Relaxed surfaces of IrRh3Sc4 (I4/mmm)

Miller indices refer to the conventional cell with roughly a = 4.5 Å, c = 12.8 Å. A slab's termination, or an adsorbate's site, needn't be the most stable one. Unless it was free, the lattice is the bulk crystal's, which may come from another functional.

A (100) slab (5 Ir, 15 Rh and 20 Sc atoms), relaxed in r2SCAN:
40
Lattice="4.5412 0 0 0 12.8386 0 0 0 23.9823" pbc="T T F"
Sc 2.271 1.569 7.374
Sc 2.271 4.819 7.415
Sc 2.271 8.02 7.415
Sc 2.271 11.27 7.374
Ir 0 0 7.593
Rh 0 3.212 7.611
Rh 0 6.419 7.613
Rh 0 9.627 7.611
Rh 2.271 0 9.713
Sc 0 1.596 9.701
Rh 2.271 3.202 9.704
Sc 0 4.813 9.707
Ir 2.271 6.419 9.706
Sc 0 8.026 9.707
Rh 2.271 9.637 9.704
Sc 0 11.243 9.701
Ir 0 0 11.991
Sc 2.271 1.6 11.991
Rh 0 3.209 11.991
Sc 2.271 4.813 11.991
Rh 0 6.419 11.991
Sc 2.271 8.026 11.991
Rh 0 9.63 11.991
Sc 2.271 11.239 11.991
Rh 2.271 0 14.269
Sc 0 1.596 14.281
Rh 2.271 3.202 14.279
Sc 0 4.813 14.275
Ir 2.271 6.419 14.276
Sc 0 8.026 14.275
Rh 2.271 9.637 14.279
Sc 0 11.243 14.281
Ir 0 0 16.389
Rh 0 3.212 16.371
Rh 0 6.419 16.37
Rh 0 9.627 16.371
Sc 2.271 1.569 16.608
Sc 2.271 4.819 16.567
Sc 2.271 8.02 16.567
Sc 2.271 11.27 16.608

A (114) slab (5 Ir, 15 Rh and 20 Sc atoms), relaxed in r2SCAN:
40
Lattice="6.4222 0 0 3.2111 9.0803 0 0 0 23.9858" pbc="T T F"
Sc 1.589 2.25 7.389
Sc 4.833 2.25 7.389
Sc 4.811 6.825 7.406
Sc 8.034 6.825 7.406
Ir 0 0.001 7.597
Rh 3.211 0.01 7.613
Rh 3.211 4.54 7.612
Rh 6.422 4.518 7.606
Rh 3.211 2.264 9.702
Rh 6.422 2.276 9.714
Sc 1.606 4.536 9.702
Sc 4.816 4.536 9.702
Rh 3.211 6.8 9.717
Ir 6.422 6.808 9.701
Sc 4.813 9.078 9.708
Sc 8.031 9.078 9.708
Rh 3.211 -0.001 11.993
Sc 1.606 2.273 11.997
Sc 4.817 2.273 11.997
Ir 3.211 4.538 11.993
Rh 6.422 4.538 11.993
Sc 4.817 6.803 11.989
Sc 8.028 6.803 11.989
Rh 3.211 9.077 11.993
Rh 3.211 2.276 14.268
Ir 6.422 2.268 14.285
Sc 1.606 4.54 14.283
Sc 4.816 4.54 14.283
Rh 3.211 6.813 14.284
Rh 6.422 6.8 14.272
Sc 4.82 9.078 14.278
Sc 8.024 9.078 14.278
Rh 3.211 4.536 16.374
Rh 6.422 4.558 16.379
Rh 3.211 9.066 16.372
Ir 6.422 9.076 16.389
Sc 1.612 2.251 16.58
Sc 4.811 2.251 16.58
Sc 4.833 6.827 16.597
Sc 8.011 6.827 16.597

A (101) slab (6 Ir, 18 Rh and 24 Sc atoms), relaxed in r2SCAN:
48
Lattice="7.1776 0 0 2.8731 8.6159 0 0 0 27.7437" pbc="T T F"
Rh 8.811 6.639 7.829
Sc 2.102 4.066 8.063
Sc 3.534 8.415 8.055
Rh 2.846 1.451 8.704
Rh 4.295 5.731 8.706
Sc 5.153 3.067 8.931
Sc 6.53 7.391 8.948
Ir 5.788 0.488 9.617
Ir 7.199 4.75 9.609
Sc 0.723 2.151 10.123
Sc 2.178 6.451 10.219
Rh 2.906 3.808 10.652
Rh 4.34 8.131 10.656
Sc 3.616 1.191 11.156
Sc 5.053 5.488 11.164
Rh 5.739 2.87 11.718
Rh 7.16 7.187 11.735
Sc 6.458 0.249 12.266
Sc 7.886 4.539 12.26
Rh 1.436 1.914 12.8
Rh 2.881 6.219 12.84
Sc 3.597 3.584 13.33
Sc 5.035 7.897 13.324
Ir 4.305 0.958 13.872
Ir 5.741 5.266 13.872
Sc 6.447 2.635 14.42
Sc 7.885 6.948 14.414
Rh 7.173 0.002 14.943
Rh 8.601 4.313 14.904
Sc 2.151 1.667 15.478
Sc 3.596 5.993 15.483
Rh 4.322 3.346 16.009
Rh 5.743 7.662 16.026
Sc 4.993 0.725 16.588
Sc 6.429 5.044 16.58
Rh 7.142 2.401 17.088
Rh 8.576 6.724 17.092
Sc 2.126 4.081 17.525
Sc 3.581 8.382 17.621
Ir 2.821 1.428 18.127
Ir 4.283 5.782 18.135
Sc 4.952 3.141 18.795
Sc 6.329 7.465 18.813
Rh 5.763 0.465 19.04
Rh 7.187 4.801 19.038
Sc 0.77 2.117 19.689
Sc 2.202 6.466 19.681
Rh 2.671 3.893 19.915

A (103) slab (8 Ir, 24 Rh and 32 Sc atoms), relaxed in r2SCAN:
64
Lattice="9.0823 0 0 -2.2706 9.3599 0 0 0 27.3579" pbc="T T F"
Sc 0 1.666 7.899
Sc 4.546 1.71 7.935
Rh 0.006 4.232 7.855
Rh 6.805 8.332 8.505
Rh 2.278 8.356 8.487
Sc 2.284 5.423 8.584
Sc 6.803 5.42 8.59
Ir 2.308 2.679 9.053
Ir 6.779 2.678 9.06
Sc 0.006 9.261 9.353
Sc 4.538 9.269 9.36
Rh 0.004 6.537 9.776
Rh 4.542 6.505 9.789
Sc 4.542 3.849 10.135
Sc 0.003 3.816 10.248
Rh 0.002 1.079 10.585
Rh 4.541 1.097 10.579
Sc 2.275 7.688 10.948
Sc 6.809 7.688 10.958
Rh 2.281 4.95 11.33
Rh 6.804 4.947 11.332
Sc 2.281 2.164 11.707
Sc 6.803 2.167 11.717
Ir 0.006 8.798 12.133
Ir 4.536 8.809 12.141
Sc 0.002 6.06 12.497
Sc 4.54 6.058 12.491
Rh -0.001 3.286 12.927
Rh 4.542 3.29 12.878
Sc -0.003 0.544 13.298
Sc 4.544 0.543 13.304
Rh 2.271 7.151 13.679
Rh 6.811 7.154 13.679
Sc 2.274 4.401 14.06
Sc 6.809 4.402 14.054
Rh 2.271 1.66 14.431
Rh 6.811 1.656 14.48
Sc -0.002 8.245 14.861
Sc 4.542 8.247 14.867
Ir -0.006 5.507 15.225
Ir 4.546 5.497 15.217
Sc 4.55 2.779 15.641
Sc -0.01 2.781 15.651
Rh 2.278 9.358 16.026
Rh 6.801 9.355 16.028
Sc 2.273 6.617 16.4
Sc 6.807 6.617 16.41
Rh 6.811 3.848 16.779
Rh 2.269 3.867 16.773
Sc 2.267 1.129 17.109
Sc 6.811 1.096 17.222
Rh -0.004 7.768 17.582
Rh 4.54 7.8 17.569
Sc -0.006 5.044 18.005
Sc 4.545 5.036 17.998
Ir -0.038 2.267 18.305
Ir 4.574 2.268 18.298
Sc 2.279 8.885 18.768
Sc 6.798 8.882 18.774
Rh 6.804 5.949 18.871
Rh 2.277 5.974 18.853
Sc 6.807 3.236 19.422
Rh 2.265 0.714 19.503
Sc 2.271 3.28 19.459

A (116) slab (6 Ir, 18 Rh and 24 Sc atoms), relaxed in r2SCAN:
48
Lattice="6.4222 0 0 0 11.5761 0 0 0 25.5774" pbc="T T F"
Rh 0 2.088 7.681
Sc 1.56 4.17 7.946
Sc 4.862 4.17 7.946
Ir 0 6.255 8.543
Rh 3.211 6.25 8.541
Sc 1.592 8.472 8.713
Sc 4.83 8.472 8.713
Rh 0 10.568 9.333
Rh 3.211 10.564 9.379
Sc 1.607 1.272 9.543
Sc 4.815 1.272 9.543
Rh 0 3.545 10.127
Ir 3.211 3.534 10.059
Sc 1.609 5.81 10.613
Sc 4.813 5.81 10.613
Rh 0 8.04 11.032
Rh 3.211 8.022 11.027
Sc 1.604 10.236 11.458
Sc 4.818 10.236 11.458
Ir 0 0.897 11.838
Rh 3.211 0.896 11.852
Sc 1.608 3.075 12.29
Sc 4.815 3.075 12.29
Rh 0 5.332 12.776
Rh 3.211 5.347 12.802
Sc 1.603 7.604 13.287
Sc 4.819 7.604 13.287
Rh 0 9.783 13.726
Ir 3.211 9.782 13.74
Sc 1.607 0.443 14.119
Sc 4.815 0.443 14.119
Rh 3.211 2.639 14.546
Rh 0 2.657 14.55
Sc 1.602 4.869 14.964
Sc 4.82 4.869 14.964
Ir 0 7.145 15.519
Rh 3.211 7.134 15.45
Sc 1.604 9.407 16.034
Sc 4.818 9.407 16.034
Rh 0 0.115 16.198
Rh 3.211 0.111 16.244
Sc 1.619 2.207 16.865
Sc 4.803 2.207 16.865
Rh 0 4.429 17.036
Ir 3.211 4.424 17.035
Sc 1.651 6.509 17.631
Sc 4.771 6.509 17.631
Rh 3.211 8.591 17.896

A (104) slab (8 Ir, 24 Rh and 32 Sc atoms), relaxed in r2SCAN:
64
Lattice="4.5412 0 0 0 22.2437 0 0 0 24.08" pbc="T T F"
Sc 2.271 0.886 7.508
Sc 2.271 6.502 7.504
Sc 2.271 11.982 7.52
Sc 2.271 17.577 7.515
Rh 2.271 3.712 7.714
Ir 2.271 9.268 7.718
Rh 2.271 14.811 7.743
Rh 2.271 20.415 7.728
Rh 0 1.719 8.742
Sc 0 4.518 8.69
Sc 0 10.076 8.691
Sc 0 15.643 8.716
Sc 0 21.187 8.688
Rh 0 7.267 8.764
Rh 0 12.841 8.771
Ir 0 18.397 8.76
Sc 2.271 2.768 10.086
Ir 2.271 5.555 10.052
Sc 2.271 8.336 10.105
Rh 2.271 11.131 10.085
Sc 2.271 13.89 10.115
Rh 2.271 16.674 10.08
Sc 2.271 19.438 10.091
Rh 2.271 22.24 10.053
Sc 0 0.901 11.337
Sc 0 6.456 11.333
Rh 0 3.706 11.365
Rh 0 9.28 11.39
Sc 0 12.029 11.363
Ir 0 14.832 11.401
Sc 0 17.581 11.353
Rh 0 20.396 11.384
Ir 2.271 1.846 12.679
Sc 2.271 4.649 12.717
Rh 2.271 7.398 12.69
Sc 2.271 10.221 12.747
Rh 2.271 12.972 12.715
Sc 2.271 15.777 12.743
Rh 2.271 18.526 12.696
Sc 2.271 21.341 12.727
Rh 0 0.004 14
Sc 0 2.788 13.966
Rh 0 5.547 13.995
Sc 0 8.342 13.975
Ir 0 11.123 14.028
Sc 0 13.91 13.994
Rh 0 16.682 14.027
Sc 0 19.484 13.989
Rh 2.271 3.837 15.31
Rh 2.271 9.411 15.316
Rh 2.271 14.959 15.338
Ir 2.271 20.525 15.32
Sc 2.271 1.035 15.364
Sc 2.271 6.602 15.389
Sc 2.271 12.16 15.39
Sc 2.271 17.735 15.392
Rh 0 1.867 16.337
Ir 0 7.41 16.362
Rh 0 12.966 16.366
Rh 0 18.507 16.352
Sc 0 4.695 16.56
Sc 0 10.176 16.576
Sc 0 15.792 16.572
Sc 0 21.344 16.565

A (314) slab (8 Ir, 24 Rh and 32 Sc atoms), relaxed in r2SCAN:
64
Lattice="7.1776 0 0 2.8731 14.0701 0 0 0 24.0789" pbc="T T F"
Sc 6.537 2.361 7.503
Sc 3.575 5.854 7.506
Sc 7.922 9.395 7.516
Sc 5.023 12.941 7.511
Rh 4.311 0.572 7.724
Ir 1.441 4.104 7.722
Rh 5.732 7.623 7.725
Rh 2.859 11.132 7.735
Sc 2.242 1.821 8.687
Sc 6.552 5.354 8.699
Sc 3.675 8.867 8.696
Sc 7.984 12.383 8.704
Ir 0.1 0.081 8.764
Rh 4.415 3.593 8.755
Rh 1.542 7.128 8.757
Rh 5.839 10.638 8.754
Sc 5.044 1.176 10.092
Rh 7.174 2.929 10.08
Sc 2.15 4.69 10.106
Rh 4.295 6.444 10.052
Sc 6.465 8.214 10.098
Ir 8.614 9.971 10.066
Sc 3.6 11.741 10.099
Rh 5.754 13.48 10.069
Sc 5.043 4.115 11.339
Sc 2.159 7.635 11.341
Sc 6.482 11.153 11.35
Sc 0.742 0.605 11.356
Rh 2.868 2.336 11.385
Ir 7.168 5.861 11.384
Rh 4.296 9.377 11.381
Rh 8.613 12.891 11.387
Ir 5.751 1.761 12.695
Sc 7.875 3.507 12.74
Rh 2.874 5.285 12.694
Sc 4.999 7.016 12.723
Rh 7.179 8.801 12.692
Sc 9.31 10.539 12.729
Rh 4.318 12.315 12.698
Sc 6.455 14.057 12.738
Rh 1.446 1.178 14.027
Sc 3.591 2.932 13.973
Rh 5.744 4.692 13.999
Sc 7.875 6.445 13.987
Rh 2.861 8.212 14.01
Sc 5.014 9.951 13.98
Ir 7.178 11.721 14.013
Sc 9.327 13.478 13.981
Rh 4.199 0.493 15.322
Rh 1.326 4.028 15.324
Ir 5.641 7.541 15.315
Rh 2.775 11.054 15.325
Sc 6.367 2.268 15.38
Sc 3.499 5.801 15.392
Sc 7.808 9.309 15.375
Sc 4.939 12.824 15.383
Rh 5.755 10.559 16.344
Rh 0.009 -0.001 16.354
Ir 4.3 3.518 16.357
Rh 8.607 7.049 16.355
Sc 2.166 1.767 16.573
Sc 6.381 5.26 16.576
Sc 3.591 8.751 16.568
Sc 7.87 12.297 16.563
